Relaxed structures: F-43m ThNiSn(100) on P4mm BaTiO3(100)

4 cells of ThNiSn(100) on 5 of BaTiO3(100), with [01-1] along [02-1]; the film is strained by −2.4% and −3.9% in the plane and +1.6% along its normal. The learned potential PET-MAD placed the film on the substrate, for up to three pairs of terminations. DFT then relaxed up to 6 Å on each side of the interface, with the rest of the substrate held and the rest of the film rigid, and the same atoms of each slab alone.

The interface (25 Ba, 28 Ni, 75 O, 28 Sn, 28 Th and 25 Ti atoms), relaxed in r2SCAN+rVV10:
209
Lattice="-7.9523 4.0379 0 -3.9762 -8.0758 0 0 0 56" pbc="T T F"
O -5.971 -6.108 7.029
O -9.947 -2.07 7.029
O -5.971 -2.07 7.029
O -1.995 -2.07 7.029
O -5.971 1.968 7.029
Ba -3.967 -8.055 7.074
Ba -7.943 -4.018 7.074
Ba -3.967 -4.018 7.074
Ba -7.943 0.02 7.074
Ba -3.966 0.02 7.074
O -3.985 -6.096 8.94
Ti -5.949 -6.001 8.922
O -9.943 -4.107 8.932
O -5.966 -4.107 8.932
O -7.961 -2.058 8.94
O -3.985 -2.058 8.94
Ti -9.925 -1.964 8.922
Ti -5.949 -1.964 8.922
Ti -1.972 -1.964 8.922
O -9.943 -0.069 8.932
O -5.966 -0.069 8.932
O -1.99 -0.069 8.932
O -7.961 1.98 8.94
O -3.985 1.98 8.94
Ti -5.949 2.074 8.922
Ba -3.973 -8.062 10.98
O -5.966 -6.103 10.969
Ba -7.949 -4.024 10.98
Ba -3.973 -4.024 10.98
O -9.943 -2.065 10.969
O -5.966 -2.065 10.969
O -1.99 -2.065 10.969
Ba -7.949 0.014 10.98
Ba -3.973 0.014 10.98
O -5.966 1.973 10.969
O -3.976 -6.101 12.94
Ti -5.964 -5.989 12.94
O -9.94 -4.123 12.94
O -5.964 -4.123 12.94
O -7.952 -2.064 12.94
O -3.976 -2.063 12.94
Ti -9.94 -1.951 12.94
Ti -5.964 -1.951 12.94
Ti -1.988 -1.951 12.94
O -9.94 -0.085 12.94
O -5.964 -0.085 12.94
O -1.988 -0.085 12.94
O -7.952 1.974 12.94
O -3.976 1.974 12.94
Ti -5.964 2.087 12.94
Ba -3.976 -8.063 14.928
O -5.964 -6.101 14.928
Ba -7.952 -4.025 14.928
Ba -3.976 -4.025 14.928
O -9.94 -2.064 14.928
O -5.964 -2.063 14.928
O -1.988 -2.063 14.928
Ba -7.952 0.013 14.928
Ba -3.976 0.013 14.928
O -5.964 1.974 14.928
O -3.976 -6.101 16.916
Ti -5.964 -5.989 16.916
O -9.94 -4.123 16.916
O -5.964 -4.123 16.916
O -7.952 -2.064 16.916
O -3.976 -2.063 16.916
Ti -9.94 -1.951 16.916
Ti -5.964 -1.951 16.916
Ti -1.988 -1.951 16.916
O -9.94 -0.085 16.916
O -5.964 -0.085 16.916
O -1.988 -0.085 16.916
O -7.952 1.974 16.916
O -3.976 1.974 16.916
Ti -5.964 2.087 16.916
Ba -3.976 -8.063 18.904
O -5.964 -6.101 18.904
Ba -7.952 -4.025 18.904
Ba -3.976 -4.025 18.904
O -9.94 -2.064 18.904
O -5.964 -2.063 18.904
O -1.988 -2.063 18.904
Ba -7.952 0.013 18.904
Ba -3.976 0.013 18.904
O -5.964 1.974 18.904
Ti -5.944 -1.992 20.844
Ti -5.958 2.069 20.846
O -3.968 -6.097 20.876
Ti -5.973 -6.003 20.852
O -9.943 -4.138 20.914
O -5.981 -4.104 20.913
O -7.964 -2.081 20.941
O -3.998 -2.084 20.878
Ti -9.95 -1.95 20.854
Ti -1.964 -1.949 20.851
O -9.932 -0.102 20.913
O -5.973 -0.101 20.907
O -1.99 -0.082 20.896
O -7.96 1.97 20.915
O -3.98 1.958 20.913
O -5.882 -6.103 22.841
O -2.077 -2.066 22.841
Ba -3.978 -4.056 22.873
Ba -11.874 -3.991 22.893
Ba -8.013 -4.005 22.9
Ba -7.901 -0.082 22.887
Ba -4.016 -0.08 22.877
O -5.958 1.963 22.925
O -10.044 -2.051 23.018
O -5.877 -2.041 23.018
O -1.986 -0.038 24.646
Ti -6.147 -6.121 24.69
Ti -1.786 -2.007 24.688
O -3.971 1.946 24.708
O -7.949 2.016 24.687
O -5.996 -4.16 24.841
O -7.972 -2.047 24.759
Ti -5.959 1.968 24.803
O -1.975 -3.964 24.885
Ti -5.92 -2.333 24.938
Ti -9.993 -1.743 24.965
O -3.989 -6.057 25.282
O -3.998 -2.089 25.291
O -6.098 0.131 25.334
O -9.817 -4.285 25.351
Ni -1.998 -0.046 26.5
Ni -7.951 -2.081 26.565
Th -9.137 -4.228 27.535
Th -3.247 -2.242 27.53
Th -6.773 0.053 27.529
Th -4.716 -5.98 27.552
Sn -3.769 0.968 27.993
Sn -8.176 2.926 27.977
Sn -6.163 -3.077 28.066
Sn -9.752 -1.103 28.063
Ni -10.957 -3.11 29.433
Ni -4.956 -1.076 29.428
Ni -6.961 -5.121 29.479
Ni -8.952 0.941 29.475
Sn -4.987 -6.13 31.037
Sn -8.945 -4.118 31.04
Sn -2.979 -2.096 31.029
Sn -6.972 -0.071 31.036
Th -5.958 -3.094 31.207
Th -9.958 -1.093 31.205
Th -3.993 0.934 31.185
Th -7.949 2.953 31.18
Ni -3.984 -4.117 32.793
Ni -7.96 -2.098 32.793
Ni -1.996 -0.079 32.793
Ni -5.972 1.94 32.793
Th -4.978 -6.135 34.453
Th -8.954 -4.116 34.453
Sn -5.972 -3.107 34.456
Th -2.99 -2.097 34.453
Sn -9.948 -1.088 34.456
Th -6.967 -0.078 34.453
Sn -3.984 0.931 34.456
Sn -7.96 2.95 34.456
Ni -6.966 -5.126 36.116
Ni -10.942 -3.107 36.116
Ni -4.978 -1.088 36.116
Ni -8.954 0.931 36.116
Sn -4.978 -6.135 37.779
Sn -8.954 -4.116 37.779
Th -5.972 -3.107 37.775
Sn -2.99 -2.097 37.779
Th -9.949 -1.088 37.775
Sn -6.966 -0.078 37.779
Th -3.984 0.931 37.775
Th -7.96 2.95 37.775
Ni -3.984 -4.117 39.438
Ni -7.96 -2.098 39.438
Ni -1.996 -0.079 39.438
Ni -5.972 1.94 39.438
Th -4.978 -6.135 41.098
Th -8.954 -4.116 41.098
Sn -5.972 -3.107 41.101
Th -2.99 -2.097 41.098
Sn -9.948 -1.088 41.101
Th -6.967 -0.078 41.098
Sn -3.984 0.931 41.101
Sn -7.96 2.95 41.101
Ni -6.966 -5.126 42.761
Ni -10.942 -3.107 42.761
Ni -4.978 -1.088 42.761
Ni -8.954 0.931 42.761
Sn -4.974 -6.14 44.398
Sn -8.958 -4.115 44.398
Th -5.974 -3.111 44.403
Sn -2.994 -2.095 44.398
Th -9.949 -1.087 44.403
Sn -6.962 -0.083 44.398
Th -3.985 0.932 44.403
Th -7.962 2.946 44.403
Ni -3.985 -4.114 46.061
Ni -7.961 -2.095 46.064
Ni -1.997 -0.076 46.064
Ni -5.973 1.943 46.061
Th -4.945 -6.154 47.699
Th -8.99 -4.099 47.702
Sn -5.975 -3.111 47.733
Th -3.026 -2.08 47.702
Sn -9.948 -1.086 47.72
Th -6.933 -0.097 47.699
Sn -3.983 0.933 47.72
Sn -7.963 2.946 47.733
Ni -6.968 -5.134 48.971
Ni -8.956 0.923 48.971

The strained slab of F-43m ThNiSn(100) alone (28 Ni, 28 Sn and 28 Th atoms), relaxed in r2SCAN+rVV10:
84
Lattice="-7.9523 4.0379 0 -3.9762 -8.0758 0 0 0 35.84" pbc="T T F"
Ni -7.973 -2.137 6.869
Ni -2.009 -0.118 6.868
Th -4.97 -6.129 7.98
Th -8.988 -4.201 7.98
Sn -5.965 -3.158 8.005
Th -3.024 -2.182 7.98
Sn -9.981 -1.115 8.005
Th -6.957 -0.072 7.98
Sn -4.017 0.904 8.005
Sn -7.953 2.899 8.005
Ni -6.979 -5.165 9.653
Ni -10.955 -3.146 9.653
Ni -4.991 -1.128 9.653
Ni -8.967 0.891 9.653
Sn -4.988 -6.17 11.278
Sn -8.97 -4.162 11.278
Th -5.99 -3.144 11.293
Sn -3.005 -2.143 11.278
Th -9.955 -1.13 11.293
Sn -6.976 -0.113 11.278
Th -3.991 0.889 11.293
Th -7.978 2.913 11.293
Ni -3.997 -4.157 12.939
Ni -7.973 -2.138 12.939
Ni -2.008 -0.119 12.939
Ni -5.985 1.9 12.939
Th -4.991 -6.175 14.598
Th -8.967 -4.156 14.598
Sn -5.984 -3.147 14.602
Th -3.003 -2.137 14.598
Sn -9.96 -1.128 14.602
Th -6.979 -0.118 14.598
Sn -3.996 0.891 14.602
Sn -7.972 2.91 14.602
Ni -6.979 -5.166 16.261
Ni -10.955 -3.147 16.261
Ni -4.99 -1.128 16.261
Ni -8.967 0.891 16.261
Sn -4.99 -6.175 17.924
Sn -8.966 -4.156 17.924
Th -5.985 -3.147 17.921
Sn -3.002 -2.137 17.924
Th -9.961 -1.128 17.921
Sn -6.978 -0.118 17.924
Th -3.997 0.891 17.921
Th -7.973 2.91 17.921
Ni -3.997 -4.157 19.584
Ni -7.973 -2.138 19.584
Ni -2.008 -0.119 19.584
Ni -5.985 1.9 19.584
Th -4.991 -6.175 21.243
Th -8.967 -4.156 21.243
Sn -5.984 -3.147 21.246
Th -3.003 -2.137 21.243
Sn -9.96 -1.128 21.246
Th -6.979 -0.118 21.243
Sn -3.996 0.891 21.246
Sn -7.972 2.91 21.246
Ni -6.979 -5.166 22.906
Ni -10.955 -3.147 22.906
Ni -4.99 -1.128 22.906
Ni -8.967 0.891 22.906
Sn -4.986 -6.18 24.543
Sn -8.971 -4.155 24.544
Th -5.986 -3.151 24.549
Sn -3.006 -2.136 24.544
Th -9.962 -1.127 24.549
Sn -6.974 -0.123 24.543
Th -3.997 0.892 24.549
Th -7.974 2.906 24.549
Ni -3.998 -4.154 26.206
Ni -7.974 -2.135 26.209
Ni -2.009 -0.116 26.209
Ni -5.986 1.902 26.206
Th -4.958 -6.194 27.844
Th -9.002 -4.139 27.847
Th -3.038 -2.12 27.847
Th -6.946 -0.137 27.844
Sn -5.988 -3.151 27.878
Sn -9.96 -1.126 27.865
Sn -3.996 0.893 27.865
Sn -7.976 2.906 27.878
Ni -6.98 -5.174 29.116
Ni -8.968 0.883 29.116

The interface (25 Ba, 28 Ni, 75 O, 28 Sn, 28 Th and 25 Ti atoms), relaxed in r2SCAN+rVV10:
209
Lattice="-7.9523 4.0379 0 -3.9762 -8.0758 0 0 0 56" pbc="T T F"
O -3.88 -6.147 6.693
O -9.894 -4.188 6.715
O -5.917 -4.189 6.715
O -7.856 -2.109 6.693
O -3.88 -2.109 6.693
O -9.893 -0.151 6.715
O -5.917 -0.151 6.715
O -1.941 -0.151 6.715
O -7.856 1.929 6.693
O -3.88 1.929 6.693
Ti -6.04 -5.98 6.825
Ti -10.016 -1.942 6.825
Ti -6.04 -1.942 6.825
Ti -2.064 -1.942 6.825
Ti -6.04 2.096 6.825
Ba -7.971 -4.029 8.626
Ba -3.995 -4.029 8.626
Ba -7.971 0.009 8.626
Ba -3.995 0.009 8.626
Ba -0.019 0.009 8.626
O -5.942 -6.109 8.706
O -9.918 -2.072 8.706
O -5.942 -2.072 8.706
O -1.966 -2.072 8.706
O -5.942 1.966 8.706
O -3.928 -6.114 10.693
Ti -6.033 -5.975 10.711
O -9.921 -4.141 10.696
O -5.945 -4.141 10.696
O -7.904 -2.076 10.693
O -3.928 -2.076 10.693
Ti -10.009 -1.937 10.711
Ti -6.033 -1.937 10.711
Ti -2.057 -1.937 10.711
O -9.921 -0.103 10.696
O -5.945 -0.103 10.696
O -1.969 -0.103 10.696
O -7.904 1.962 10.693
O -3.928 1.962 10.693
Ti -6.033 2.101 10.711
Ba -3.976 -8.063 12.679
O -5.964 -6.101 12.679
Ba -7.952 -4.025 12.679
Ba -3.976 -4.025 12.679
O -9.94 -2.064 12.679
O -5.964 -2.063 12.679
O -1.988 -2.063 12.679
Ba -7.952 0.013 12.679
Ba -3.976 0.013 12.679
O -5.964 1.974 12.679
O -3.976 -6.101 14.667
Ti -5.964 -5.989 14.667
O -9.94 -4.123 14.667
O -5.964 -4.123 14.667
O -7.952 -2.064 14.667
O -3.976 -2.063 14.667
Ti -9.94 -1.951 14.667
Ti -5.964 -1.951 14.667
Ti -1.988 -1.951 14.667
O -9.94 -0.085 14.667
O -5.964 -0.085 14.667
O -1.988 -0.085 14.667
O -7.952 1.974 14.667
O -3.976 1.974 14.667
Ti -5.964 2.087 14.667
Ba -3.976 -8.063 16.655
O -5.964 -6.101 16.655
Ba -7.952 -4.025 16.655
Ba -3.976 -4.025 16.655
O -9.94 -2.064 16.655
O -5.964 -2.063 16.655
O -1.988 -2.063 16.655
Ba -7.952 0.013 16.655
Ba -3.976 0.013 16.655
O -5.964 1.974 16.655
O -3.976 -6.101 18.643
Ti -5.964 -5.989 18.643
O -9.94 -4.123 18.643
O -5.964 -4.123 18.643
O -7.952 -2.064 18.643
O -3.976 -2.063 18.643
Ti -9.94 -1.951 18.643
Ti -5.964 -1.951 18.643
Ti -1.988 -1.951 18.643
O -9.94 -0.085 18.643
O -5.964 -0.085 18.643
O -1.988 -0.085 18.643
O -7.952 1.974 18.643
O -3.976 1.974 18.643
Ti -5.964 2.087 18.643
Ba -3.971 -8.05 20.623
O -5.974 -6.138 20.585
Ba -7.944 -4.014 20.606
Ba -3.989 -4.039 20.606
O -9.936 -2.067 20.59
O -5.947 -2.043 20.592
Ba -7.965 -0.005 20.622
Ba -3.98 0.008 20.62
O -1.968 -2.056 20.68
O -5.983 1.982 20.68
O -3.956 -6.106 22.586
O -5.967 -4.123 22.573
O -3.951 -2.057 22.644
O -7.947 -2.032 22.576
Ti -2.02 -1.975 22.633
Ti -5.969 2.063 22.626
Ti -5.973 -6.032 22.65
O -9.929 -4.134 22.663
Ti -9.959 -1.952 22.678
Ti -5.998 -1.923 22.653
O -1.984 -0.102 22.669
O -9.946 -0.042 22.664
O -5.956 -0.029 22.67
O -7.938 1.972 22.748
O -3.987 1.969 22.651
Ba -7.89 -4.012 24.449
O -5.909 -6.098 24.48
Ba -4.077 -4.046 24.459
O -9.921 -2.068 24.517
O -6.004 -2.086 24.478
Ba -11.895 -4.035 24.594
Ba -7.992 0.015 24.612
Ba -3.974 0.011 24.622
O -2.059 -2.076 24.77
O -5.897 2.012 24.786
Ni -2.58 -2.598 26.563
Ni -5.368 2.579 26.562
Sn -7.011 -6.03 28.025
Sn -4.913 -2.055 28.024
Th -3.99 -5.104 28.186
Sn -10.895 -4.054 28.185
Th -7.934 -2.982 28.183
Th -1.942 -0.941 28.229
Sn -8.982 0.005 28.191
Th -6.006 0.931 28.231
Ni -5.963 -4.042 29.79
Ni -9.939 -2.025 29.827
Ni -3.974 -0.007 29.863
Ni -7.952 2.015 29.908
Th -6.963 -6.059 31.432
Th -4.961 -2.026 31.433
Sn -3.978 -5.058 31.459
Th -10.929 -4.047 31.479
Sn -7.947 -3.027 31.458
Sn -1.983 -1.004 31.5
Th -8.948 -0.001 31.48
Sn -5.965 0.994 31.501
Ni -4.968 -7.071 33.119
Ni -8.944 -5.052 33.119
Ni -2.98 -3.033 33.119
Ni -6.956 -1.014 33.119
Sn -6.956 -6.061 34.782
Th -3.974 -5.052 34.778
Sn -10.932 -4.042 34.782
Th -7.951 -3.033 34.778
Sn -4.968 -2.023 34.782
Th -1.986 -1.014 34.778
Sn -8.944 -0.004 34.782
Th -5.963 1.005 34.778
Ni -5.962 -4.043 36.441
Ni -9.938 -2.024 36.441
Ni -3.974 -0.005 36.441
Ni -7.95 2.014 36.441
Th -6.957 -6.061 38.101
Sn -3.974 -5.052 38.104
Th -10.933 -4.042 38.101
Sn -7.95 -3.033 38.104
Th -4.968 -2.023 38.101
Sn -1.986 -1.014 38.104
Th -8.945 -0.004 38.101
Sn -5.962 1.005 38.104
Ni -4.968 -7.071 39.763
Ni -8.944 -5.052 39.763
Ni -2.98 -3.033 39.763
Ni -6.956 -1.014 39.763
Sn -6.956 -6.061 41.426
Th -3.974 -5.052 41.423
Sn -10.932 -4.042 41.426
Th -7.951 -3.033 41.423
Sn -4.968 -2.023 41.426
Th -1.986 -1.014 41.423
Sn -8.944 -0.004 41.426
Th -5.963 1.005 41.423
Ni -5.962 -4.043 43.086
Ni -9.938 -2.024 43.086
Ni -3.974 -0.005 43.086
Ni -7.95 2.014 43.086
Th -6.958 -6.065 44.729
Sn -3.978 -5.05 44.724
Th -10.933 -4.042 44.728
Sn -7.946 -3.037 44.723
Th -4.969 -2.023 44.728
Sn -1.982 -1.018 44.723
Th -8.946 -0.008 44.729
Sn -5.966 1.007 44.724
Ni -4.969 -7.069 46.386
Ni -8.945 -5.05 46.389
Ni -2.981 -3.031 46.389
Ni -6.957 -1.012 46.386
Th -4.01 -5.035 48.027
Sn -10.932 -4.041 48.045
Th -7.917 -3.052 48.024
Sn -4.968 -2.022 48.045
Th -1.953 -1.033 48.024
Th -5.998 1.022 48.027
Sn -6.959 -6.065 48.058
Sn -8.947 -0.008 48.058
Ni -9.94 -2.032 49.296
Ni -3.976 -0.013 49.296
